Relaxed structures: amorphous Si70Li30 oxide

A learned potential made each cell by melting and quenching, and DFT then relaxed it at 0 K.

A cell of the glass, with its volume free (Li12O62Si28), relaxed in r2SCAN+rVV10:
102
Lattice="11.2707 0 0 0 11.2707 0 0 0 11.2707" pbc="T T T"
O 4.33 0.076 0.267
Si 9.398 4.955 0.326
O 10.558 6.17 0.425
Si 3.741 5.838 0.498
Li 6.477 4.228 0.602
O 10.235 8.822 0.668
O 0.003 1.387 0.941
O 8.013 5.387 0.904
O 7.712 8.084 0.949
O 4.583 2.654 1.007
Si 9.768 1.999 1.145
O 9.977 3.615 1.066
O 3.871 7.297 1.277
Si 8.872 8.93 1.564
O 6.358 0.532 1.68
O 3.273 4.828 1.749
Si 4.969 10.938 1.718
O 8.647 10.494 1.848
O 5.293 9.366 1.928
Si 4.111 3.565 2.277
O 8.814 1.692 2.443
Li 8.025 6.608 2.36
Si 4.881 7.865 2.405
Si 7.766 0.403 2.461
O 6.057 6.724 2.713
O 3.871 0.132 2.825
O 5.471 4.127 2.961
O 9.268 8.27 3.044
O 3.258 2.662 3.289
Si 6.204 5.383 3.723
O 4.239 8.026 3.897
O 7.267 0.159 3.966
Si 3.401 1.186 3.962
O 7.686 4.988 4.043
Li 8.327 3.204 4.624
Si 9.254 8.722 4.59
O 1.94 0.907 4.672
O 9.401 10.309 4.888
O 4.527 1.225 5.124
O 5.31 5.846 5.063
O 7.819 8.233 5.197
Si 8.179 0.086 5.309
Si 4.613 7.33 5.302
O 10.384 7.911 5.402
O 8.63 1.528 5.758
O 1.018 3.056 5.816
O 11.054 5.447 5.796
Si 1.536 1.538 6.133
O 3.212 7.078 6.076
O 5.541 8.229 6.288
Si 7.007 8.881 6.437
O 3.579 10.328 6.369
O 7.241 10.497 6.389
Si 10.41 6.756 6.519
Si 4.068 0.521 6.556
Si 0.673 4.387 6.641
Li 2.561 9.009 6.728
Li 5.443 4.599 6.886
O 0.395 0.756 6.999
O 2.862 1.573 7.059
Li 9.627 1.355 7.274
O 1.972 5.093 7.28
O 9.01 6.463 7.29
Si 3.036 6.291 7.52
O 5.251 0.718 7.619
O 0.139 7.222 7.691
O 10.96 3.954 7.833
O 7.616 8.563 7.926
O 6.124 3.279 7.977
O 4.376 5.654 8.067
O 0.975 9.655 8.162
O 9.774 10.877 8.25
Si 0.067 11.032 8.304
O 2.537 7.588 8.406
Li 7.971 10.597 8.41
Si 5.762 1.868 8.604
Si 8.281 7.188 8.581
Si 1.029 8.115 8.682
O 9.268 2.38 8.911
Si 10.371 3.524 9.227
Li 7.082 4.444 9.159
O 7.139 6.321 9.243
O 7.064 1.013 9.256
Li 5.329 6.498 9.408
Li 3.978 4.438 9.583
O 0.617 0.466 9.685
O 9.379 7.637 9.692
O 4.584 2.111 9.752
Si 8.088 2.004 10.041
O 9.584 4.714 9.966
O 0.333 3.041 10.183
O 0.636 7.896 10.214
O 7.319 3.259 10.575
O 2.649 5.588 10.633
Si 0.832 1.592 10.81
Si 10.462 7.627 10.898
O 5.191 5.513 11.113
O 8.948 1.288 11.202
Si 3.983 1.62 11.165
O 2.379 1.801 11.163
Li 1.039 5.051 11.259
Li 6.98 6.662 11.264

A cell of the glass, with its volume free (Li12O62Si28), relaxed in r2SCAN+rVV10:
102
Lattice="10.9298 0 0 0 10.9298 0 0 0 10.9298" pbc="T T T"
O 6.693 1.728 0.128
Si 4.56 4.469 0.116
Li 1.494 3.111 0.166
O 9.366 5.989 0.289
Si 1.052 9.705 0.311
Si 2.808 0.362 0.352
Si 5.423 7.445 0.357
O 10.678 3.787 0.728
O 3.054 4.738 0.686
O 7.042 7.428 0.672
O 2.82 1.87 0.76
Li 0.569 6.726 0.772
O 10.585 10.253 0.971
O 5.418 3.533 1.137
Si 9.2 9.464 1.133
O 7.861 10.407 1.12
Si 7.081 3.115 1.182
O 2.234 10.116 1.435
O 4.76 8.101 1.613
Li 4.023 2.387 2.037
O 7.501 4.512 2.031
Si 2.748 5.149 2.26
O 1.4 5.986 2.345
O 7.568 2.06 2.395
Li 10.64 4.587 2.439
Li 3.578 9.219 2.43
Li 6.028 9.242 2.424
O 9.172 8.628 2.546
O 2.726 3.625 2.915
O 4.111 5.732 2.94
O 4.836 10.266 3.389
Si 7.899 5.028 3.492
O 1.342 1.541 3.567
O 9.328 5.696 3.582
O 10.878 10.124 3.748
O 9.716 1.557 3.946
Si 8.189 2.114 3.884
Li 0.209 6.209 3.925
Si 1.671 3.08 4.02
Si 9.695 9.047 4.028
O 0.459 4.066 4.123
O 6.591 5.838 4.08
Si 0.136 0.715 4.23
Si 5.014 5.515 4.27
O 8.107 3.64 4.432
O 4.886 3.976 4.795
O 7.403 1.194 4.939
O 10.383 7.847 4.91
O 8.474 9.716 4.857
Si 4.757 10.717 4.89
O 4.595 1.411 5.014
Li 9.865 4.282 5.053
O 4.376 6.504 5.383
O 2.49 2.97 5.452
Si 4.124 2.811 5.619
O 3.477 10.093 5.707
Si 7.543 10.725 5.734
O 0.533 0.581 5.813
O 6.031 10.184 5.808
Si 10.179 7.748 6.575
O 8.618 7.313 6.737
O 10.345 3.821 6.783
Li 1.051 2.782 7.03
Si 4.495 6.71 6.984
O 10.294 9.325 7.014
Si 0.364 10.576 7.132
O 8.165 0.055 7.208
O 4.373 2.938 7.211
Si 3.306 9.569 7.211
O 6.072 6.868 7.317
O 0.296 6.876 7.379
O 3.544 7.975 7.351
O 7.88 4.872 7.467
O 1.754 9.892 7.616
Si 7.593 6.473 7.655
Si 9.159 3.907 7.825
O 3.877 5.47 7.787
Li 0.638 5.057 7.917
O 10.596 0.748 8.11
O 8.436 2.457 8.127
Si 8.988 0.924 8.3
Si 3.597 3.938 8.267
O 4.289 10.272 8.276
O 2.035 3.706 8.418
Li 1.165 7.942 8.771
O 9.884 4.446 9.19
O 7.875 6.81 9.197
Li 6.709 2.904 9.37
O 4.535 3.7 9.611
Si 4.99 9.898 9.687
O 6.516 10.408 9.704
O 8.763 0.553 9.845
O 5.034 8.303 9.929
O 1.628 10.86 10.196
Si 7.417 0.343 10.725
Si 8.329 7.128 10.69
O 1.047 8.225 10.673
O 8.024 3.663 10.789
Si 9.505 4.39 10.788
O 5.191 5.912 10.807
O 9.166 8.501 10.769
O 4.271 10.74 10.853
